Relaxed crystal structures

LuTe (Fm-3m), relaxed in r2SCAN+rVV10:
{"group": "Fm-3m", "cell": {"a": 5.99}, "sites": [["Lu", "4a", 0, 0, 0], ["Te", "4b", 0.5, 0.5, 0.5]]}

LuTe (P-6m2), relaxed in r2SCAN+rVV10:
{"group": "P-6m2", "cell": {"a": 3.986, "c": 3.958}, "sites": [["Lu", "1a", 0, 0, 0], ["Te", "1d", "1/3", "2/3", 0.5]]}

LuTe (P63/mmc), relaxed in r2SCAN+rVV10:
{"group": "P6_3/mmc", "cell": {"a": 4.159, "c": 7.245}, "sites": [["Lu", "2a", 0, 0, 0], ["Te", "2c", "1/3", "2/3", 0.25]]}

LuTe2 (P4/nmm), relaxed in r2SCAN+rVV10:
{"group": "P4/nmm", "origin": 2, "cell": {"a": 4.39, "c": 8.653}, "sites": [["Lu", "2c", 0.25, 0.25, 0.2706], ["Te", "2c", 0.25, 0.25, 0.6274], ["Te", "2a", 0.75, 0.25, 0]]}

LuTe2 (Immm), relaxed in r2SCAN+rVV10:
{"group": "Immm", "cell": {"a": 4.096, "b": 5.99, "c": 14.104}, "sites": [["Lu", "4i", 0, 0, 0.1368], ["Te", "4j", 0.5, 0, 0.2898], ["Te", "4h", 0, 0.2504, 0.5]]}

LuSbTe (P4/nmm), relaxed in r2SCAN+rVV10:
{"group": "P4/nmm", "origin": 2, "cell": {"a": 4.208, "c": 9.056}, "sites": [["Lu", "2c", 0.25, 0.25, 0.2764], ["Te", "2c", 0.25, 0.25, 0.6228], ["Sb", "2a", 0.75, 0.25, 0]]}

LuTe4 (P4/nmm), relaxed in r2SCAN+rVV10:
{"group": "P4/nmm", "origin": 2, "cell": {"a": 4.251, "c": 16.735}, "sites": [["Lu", "2c", 0.25, 0.25, 0.3796], ["Te", "2c", 0.25, 0.25, 0.5662], ["Te", "4f", 0.75, 0.25, 0.2313], ["Te", "2c", 0.25, 0.25, 0.0181]]}

KLu2Te6 (P4mm), relaxed in r2SCAN+rVV10:
{"group": "P4mm", "cell": {"a": 4.401, "c": 14.297}, "sites": [["K", "1a", 0, 0, 0], ["Te", "2c", 0.5, 0, 0.1942], ["Te", "2c", 0.5, 0, 0.8049], ["Lu", "1b", 0.5, 0.5, 0.3613], ["Lu", "1a", 0, 0, 0.6373], ["Te", "1a", 0, 0, 0.4223], ["Te", "1b", 0.5, 0.5, 0.5763]]}

LuTe3 (Cmcm), relaxed in LDA:
{"group": "Cmcm", "cell": {"a": 4.212, "b": 24.792, "c": 4.224}, "sites": [["Lu", "4c", 0, 0.1702, 0.25], ["Te", "4c", 0, 0.2936, 0.25], ["Te", "4c", 0, 0.5735, 0.25], ["Te", "4c", 0, 0.9266, 0.25]]}

LuYTe6 (Amm2), relaxed in r2SCAN+rVV10:
{"group": "Amm2", "cell": {"a": 4.354, "b": 4.248, "c": 25.551}, "sites": [["Lu", "2a", 0, 0, 0.1695], ["Y", "2b", 0.5, 0, 0.8285], ["Te", "2a", 0, 0, 0.2917], ["Te", "2b", 0.5, 0, 0.704], ["Te", "2a", 0, 0, 0.5729], ["Te", "2b", 0.5, 0, 0.4267], ["Te", "2a", 0, 0, 0.9264], ["Te", "2b", 0.5, 0, 0.0729]]}

LuTe3 (P21/m), relaxed in r2SCAN+rVV10:
{"group": "P2_1/m", "cell": {"a": 6.039, "b": 3.863, "c": 10.888, "beta": 97.18}, "sites": [["Lu", "2e", 0.2835, 0.25, 0.6522], ["Te", "2e", 0.7676, 0.25, 0.5603], ["Te", "2e", 0.4342, 0.25, 0.174], ["Te", "2e", 0.8784, 0.25, 0.1496]]}

LuTe3 (P4/nmm), relaxed in r2SCAN+rVV10:
{"group": "P4/nmm", "origin": 2, "cell": {"a": 4.282, "c": 13.156}, "sites": [["Lu", "2c", 0.25, 0.25, 0.3478], ["Te", "2c", 0.25, 0.25, 0.5843], ["Te", "4f", 0.75, 0.25, 0.1599]]}
